Relaxed crystal structures

Na3AlP2 (Ibam), relaxed in vdW-DF3-opt2:
{"group": "Ibam", "cell": {"a": 6.725, "b": 13.196, "c": 6.011}, "sites": [["Na", "8j", 0.3106, 0.1912, 0], ["Na", "4a", 0, 0, 0.25], ["Al", "4b", 0.5, 0, 0.25], ["P", "8j", 0.1982, 0.398, 0]]}

K2NaAlP2 (Ibam), relaxed in vdW-DF3-opt2:
{"group": "Ibam", "cell": {"a": 6.541, "b": 14.451, "c": 6.258}, "sites": [["K", "8j", 0.2365, 0.1767, 0], ["Na", "4a", 0, 0, 0.25], ["Al", "4b", 0.5, 0, 0.25], ["P", "8j", 0.1992, 0.4066, 0]]}

NaCu2AlP2 (Ibam), relaxed in vdW-DF3-opt2:
{"group": "Ibam", "cell": {"a": 6.5, "b": 10.731, "c": 6.717}, "sites": [["Cu", "8j", 0.4395, 0.2517, 0], ["Na", "4a", 0, 0, 0.25], ["Al", "4b", 0.5, 0, 0.25], ["P", "8j", 0.1883, 0.3885, 0]]}

LiCu2AlP2 (Ibam), relaxed in vdW-DF3-opt2:
{"group": "Ibam", "cell": {"a": 5.757, "b": 11.477, "c": 6.421}, "sites": [["Cu", "8j", 0.4806, 0.2549, 0], ["Li", "4a", 0, 0, 0.25], ["Al", "4b", 0.5, 0, 0.25], ["P", "8j", 0.2222, 0.3955, 0]]}

Ca2IrAlP2 (Ibam), relaxed in vdW-DF3-opt2:
{"group": "Ibam", "cell": {"a": 5.352, "b": 14.068, "c": 5.795}, "sites": [["Ca", "8j", 0.2374, 0.1715, 0], ["Ir", "4a", 0, 0, 0.25], ["Al", "4b", 0.5, 0, 0.25], ["P", "8j", 0.2387, 0.3876, 0]]}

Ca2ReAlP2 (Ibam), relaxed in vdW-DF3-opt2:
{"group": "Ibam", "cell": {"a": 5.365, "b": 14.666, "c": 5.566}, "sites": [["Ca", "8j", 0.2512, 0.1746, 0], ["Re", "4a", 0, 0, 0.25], ["Al", "4b", 0.5, 0, 0.25], ["P", "8j", 0.2593, 0.3847, 0]]}

Na3AlAs2 (Ibam), relaxed in vdW-DF3-opt2:
{"group": "Ibam", "cell": {"a": 6.826, "b": 13.659, "c": 6.156}, "sites": [["Na", "8j", 0.3044, 0.188, 0], ["Na", "4a", 0, 0, 0.25], ["Al", "4b", 0.5, 0, 0.25], ["As", "8j", 0.203, 0.3948, 0]]}
